Relaxed structures from a DFT study of CHCHC adsorbed on Hf/N-terminated HfN(100)

They can include metastable forms and reference structures, such as a clean host or a free molecule. Learned potentials proposed many of the starting structures, and made any amorphous part.

A slab (C3H2Hf40N40), relaxed in rev-vdW-DF2 with the first 40 atoms held:
85
Lattice="10.1277 0 0 0 10.1277 0 0 0 22.5" pbc="T T F"
N 0.01 0 6
Hf 5.074 0 6
N 3.048 1.013 6
Hf 8.112 1.013 6
Hf 1.023 2.026 6
N 6.087 2.026 6
Hf 4.061 3.038 6
N 9.125 3.038 6
N 2.035 4.051 6
Hf 7.099 4.051 6
Hf 0.01 5.064 6
N 5.074 5.064 6
Hf 3.048 6.077 6
N 8.112 6.077 6
N 1.023 7.089 6
Hf 6.087 7.089 6
N 4.061 8.102 6
Hf 9.125 8.102 6
Hf 2.035 9.115 6
N 7.099 9.115 6
Hf 0.01 0 8.265
N 5.074 0 8.265
Hf 3.048 1.013 8.265
N 8.112 1.013 8.265
N 1.023 2.026 8.265
Hf 6.087 2.026 8.265
N 4.061 3.038 8.265
Hf 9.125 3.038 8.265
Hf 2.035 4.051 8.265
N 7.099 4.051 8.265
N 0.01 5.064 8.265
Hf 5.074 5.064 8.265
N 3.048 6.077 8.265
Hf 8.112 6.077 8.265
Hf 1.023 7.089 8.265
N 6.087 7.089 8.265
Hf 4.061 8.102 8.265
N 9.125 8.102 8.265
N 2.035 9.115 8.265
Hf 7.099 9.115 8.265
N 3.064 1.012 10.547
Hf 8.115 0.985 10.527
Hf 1.021 2.033 10.508
Hf 4.059 3.033 10.513
N 2.026 4.053 10.541
Hf 7.106 4.062 10.518
N 5.069 5.065 10.543
Hf 10.115 5.087 10.535
Hf 3.036 6.076 10.525
Hf 6.122 7.089 10.524
Hf 9.117 8.107 10.54
Hf 2.029 9.122 10.515
Hf 5.104 10.108 10.532
N 0.016 0 10.572
N 6.088 2.022 10.564
N 9.123 3.038 10.559
N 8.114 6.084 10.588
N 1.019 7.093 10.583
N 4.064 8.096 10.562
N 7.097 9.106 10.633
Hf 3.069 1.023 12.695
Hf 6.084 2.019 12.707
Hf 9.129 3.036 12.704
Hf 2.034 4.041 12.695
Hf 5.02 5.039 12.687
Hf 1.076 7.081 12.744
N 5.99 7.057 12.705
Hf 4.067 8.104 12.7
Hf 0.068 0.09 12.776
N 8.093 1.055 12.787
N 0.005 5.061 12.844
N 9.147 8 12.756
N 2.069 9.124 12.792
N 1.037 2.042 12.852
N 4.062 3.024 12.86
N 7.076 4.023 12.855
Hf 8.034 5.987 12.882
N 3.041 6.081 12.86
Hf 7.158 9.077 12.918
N 5.102 10.096 12.852
C 9.291 8.728 14.044
C 7.725 7.039 14.856
C 8.453 8.204 15.075
H 6.987 6.796 15.638
H 8.4 8.787 16.006

A slab (C3H2Hf40N40), relaxed in rev-vdW-DF2 with the first 40 atoms held:
85
Lattice="10.1277 0 0 0 10.1277 0 0 0 22.5" pbc="T T F"
N 0.01 0 6
Hf 5.074 0 6
N 3.048 1.013 6
Hf 8.112 1.013 6
Hf 1.023 2.026 6
N 6.087 2.026 6
Hf 4.061 3.038 6
N 9.125 3.038 6
N 2.035 4.051 6
Hf 7.099 4.051 6
Hf 0.01 5.064 6
N 5.074 5.064 6
Hf 3.048 6.077 6
N 8.112 6.077 6
N 1.023 7.089 6
Hf 6.087 7.089 6
N 4.061 8.102 6
Hf 9.125 8.102 6
Hf 2.035 9.115 6
N 7.099 9.115 6
Hf 0.01 0 8.265
N 5.074 0 8.265
Hf 3.048 1.013 8.265
N 8.112 1.013 8.265
N 1.023 2.026 8.265
Hf 6.087 2.026 8.265
N 4.061 3.038 8.265
Hf 9.125 3.038 8.265
Hf 2.035 4.051 8.265
N 7.099 4.051 8.265
N 0.01 5.064 8.265
Hf 5.074 5.064 8.265
N 3.048 6.077 8.265
Hf 8.112 6.077 8.265
Hf 1.023 7.089 8.265
N 6.087 7.089 8.265
Hf 4.061 8.102 8.265
N 9.125 8.102 8.265
N 2.035 9.115 8.265
Hf 7.099 9.115 8.265
N 3.047 1.018 10.549
Hf 8.114 1.013 10.506
Hf 1.015 2.037 10.518
Hf 4.051 3.051 10.522
Hf 7.11 4.052 10.518
Hf 0.01 5.075 10.54
Hf 3.02 6.092 10.536
Hf 6.095 7.08 10.529
N 4.067 8.101 10.548
Hf 9.152 8.081 10.53
Hf 2.033 9.102 10.521
Hf 5.072 10.122 10.518
N 6.079 2.022 10.551
N 9.123 3.04 10.588
N 2.036 4.056 10.597
N 5.07 5.064 10.565
N 8.113 6.082 10.601
N 1.021 7.087 10.575
N 7.107 9.113 10.557
N 0.011 10.126 10.556
Hf 0.008 0.024 12.699
Hf 3.06 1.005 12.695
Hf 6.066 2.022 12.699
Hf 5.062 5.067 12.704
N 0.072 5.17 12.715
Hf 4.103 8.122 12.702
Hf 7.103 9.117 12.703
N 8.104 1.003 12.846
N 1.032 2.003 12.796
Hf 9.082 2.983 12.803
N 4.042 3.058 12.849
Hf 2.024 4.011 12.772
N 7.053 4.035 12.791
Hf 8.098 6.035 12.793
N 3.078 6.082 12.804
N 9.111 8.131 12.782
N 5.081 0.007 12.86
N 6.11 7.082 12.854
Hf 1.1 7.225 12.917
N 2.061 9.153 12.863
C 9.847 4.614 14.036
C 0.724 6.658 15.034
C 0.078 5.444 15.166
H 0.93 7.181 15.979
H 9.923 5.025 16.146

A slab (C3H2Hf40N40), relaxed in rev-vdW-DF2 with the first 40 atoms held:
85
Lattice="10.1277 0 0 0 10.1277 0 0 0 22.5" pbc="T T F"
N 0.01 0 6
Hf 5.074 0 6
N 3.048 1.013 6
Hf 8.112 1.013 6
Hf 1.023 2.026 6
N 6.087 2.026 6
Hf 4.061 3.038 6
N 9.125 3.038 6
N 2.035 4.051 6
Hf 7.099 4.051 6
Hf 0.01 5.064 6
N 5.074 5.064 6
Hf 3.048 6.077 6
N 8.112 6.077 6
N 1.023 7.089 6
Hf 6.087 7.089 6
N 4.061 8.102 6
Hf 9.125 8.102 6
Hf 2.035 9.115 6
N 7.099 9.115 6
Hf 0.01 0 8.265
N 5.074 0 8.265
Hf 3.048 1.013 8.265
N 8.112 1.013 8.265
N 1.023 2.026 8.265
Hf 6.087 2.026 8.265
N 4.061 3.038 8.265
Hf 9.125 3.038 8.265
Hf 2.035 4.051 8.265
N 7.099 4.051 8.265
N 0.01 5.064 8.265
Hf 5.074 5.064 8.265
N 3.048 6.077 8.265
Hf 8.112 6.077 8.265
Hf 1.023 7.089 8.265
N 6.087 7.089 8.265
Hf 4.061 8.102 8.265
N 9.125 8.102 8.265
N 2.035 9.115 8.265
Hf 7.099 9.115 8.265
Hf 5.094 0.03 10.532
Hf 8.113 1.047 10.524
Hf 1.012 2.031 10.518
Hf 4.089 3.041 10.527
Hf 7.095 4.044 10.539
Hf 10.114 5.041 10.535
Hf 3.041 6.075 10.508
N 1.021 7.08 10.541
Hf 6.08 7.083 10.514
N 4.061 8.118 10.547
Hf 9.126 8.09 10.525
Hf 2.041 9.112 10.513
N 0.009 10.122 10.543
N 3.052 1.015 10.564
N 6.095 2.023 10.633
N 9.118 3.04 10.588
N 2.036 4.049 10.559
N 5.074 5.069 10.573
N 8.108 6.073 10.584
N 7.106 9.118 10.562
N 8.144 0.917 12.705
Hf 3.055 1.01 12.707
Hf 2.038 4.055 12.704
Hf 8.12 6.129 12.745
Hf 1.033 7.087 12.695
Hf 4.051 8.123 12.695
Hf 7.098 9.121 12.7
Hf 0.035 10.074 12.687
N 4.019 3.019 12.787
N 7.202 4.072 12.755
N 0.013 5.059 12.844
Hf 4.984 5.121 12.776
N 6.078 7.123 12.792
N 5.106 0.028 12.852
N 1.051 2.002 12.855
Hf 6.124 2.085 12.917
Hf 9.216 2.96 12.882
N 3.032 6.09 12.852
N 9.12 8.095 12.859
N 2.05 9.115 12.86
C 6.476 4.22 14.044
C 8.166 2.654 14.857
C 7 3.381 15.075
H 8.413 1.92 15.642
H 6.419 3.331 16.008

A slab (C3H2Hf40N40), relaxed in rev-vdW-DF2 with the first 40 atoms held:
85
Lattice="10.1277 0 0 0 10.1277 0 0 0 22.5" pbc="T T F"
N 0.01 0 6
Hf 5.074 0 6
N 3.048 1.013 6
Hf 8.112 1.013 6
Hf 1.023 2.026 6
N 6.087 2.026 6
Hf 4.061 3.038 6
N 9.125 3.038 6
N 2.035 4.051 6
Hf 7.099 4.051 6
Hf 0.01 5.064 6
N 5.074 5.064 6
Hf 3.048 6.077 6
N 8.112 6.077 6
N 1.023 7.089 6
Hf 6.087 7.089 6
N 4.061 8.102 6
Hf 9.125 8.102 6
Hf 2.035 9.115 6
N 7.099 9.115 6
Hf 0.01 0 8.265
N 5.074 0 8.265
Hf 3.048 1.013 8.265
N 8.112 1.013 8.265
N 1.023 2.026 8.265
Hf 6.087 2.026 8.265
N 4.061 3.038 8.265
Hf 9.125 3.038 8.265
Hf 2.035 4.051 8.265
N 7.099 4.051 8.265
N 0.01 5.064 8.265
Hf 5.074 5.064 8.265
N 3.048 6.077 8.265
Hf 8.112 6.077 8.265
Hf 1.023 7.089 8.265
N 6.087 7.089 8.265
Hf 4.061 8.102 8.265
N 9.125 8.102 8.265
N 2.035 9.115 8.265
Hf 7.099 9.115 8.265
N 3.072 1.004 10.547
Hf 8.105 0.984 10.522
Hf 1.042 2.037 10.527
Hf 4.073 3.048 10.534
Hf 7.096 4.092 10.527
Hf 10.109 5.083 10.531
Hf 3.072 6.054 10.513
Hf 6.113 7.086 10.518
Hf 9.075 8.078 10.516
Hf 2.025 9.128 10.511
Hf 5.098 10.113 10.511
N 6.09 2.029 10.571
N 9.126 3.034 10.581
N 2.028 4.067 10.569
N 5.079 5.062 10.609
N 8.109 6.072 10.641
N 1.03 7.093 10.577
N 4.048 8.104 10.563
N 7.098 9.113 10.588
N 0 10.126 10.561
N 5.942 7.112 12.634
Hf 0.032 0.015 12.705
Hf 3.032 1.019 12.693
Hf 6.088 1.996 12.708
Hf 9.143 3.041 12.713
N 7.139 3.941 12.708
Hf 2.056 4.034 12.718
Hf 1.013 7.091 12.71
Hf 4.038 8.115 12.699
N 9.225 8.126 12.685
N 8.12 1.02 12.823
N 3.051 6.072 12.832
N 2.028 9.109 12.845
N 5.082 10.114 12.827
N 1.025 2.037 12.87
N 4.083 3.046 12.853
N 10.115 5.081 12.852
Hf 5.129 5.1 12.954
Hf 7.127 9.05 12.973
Hf 8.005 6.14 13.098
C 7.381 7.794 14.659
C 6.406 5.504 14.782
H 6.521 4.605 15.418
C 7.006 6.673 15.375
H 7.282 6.614 16.446
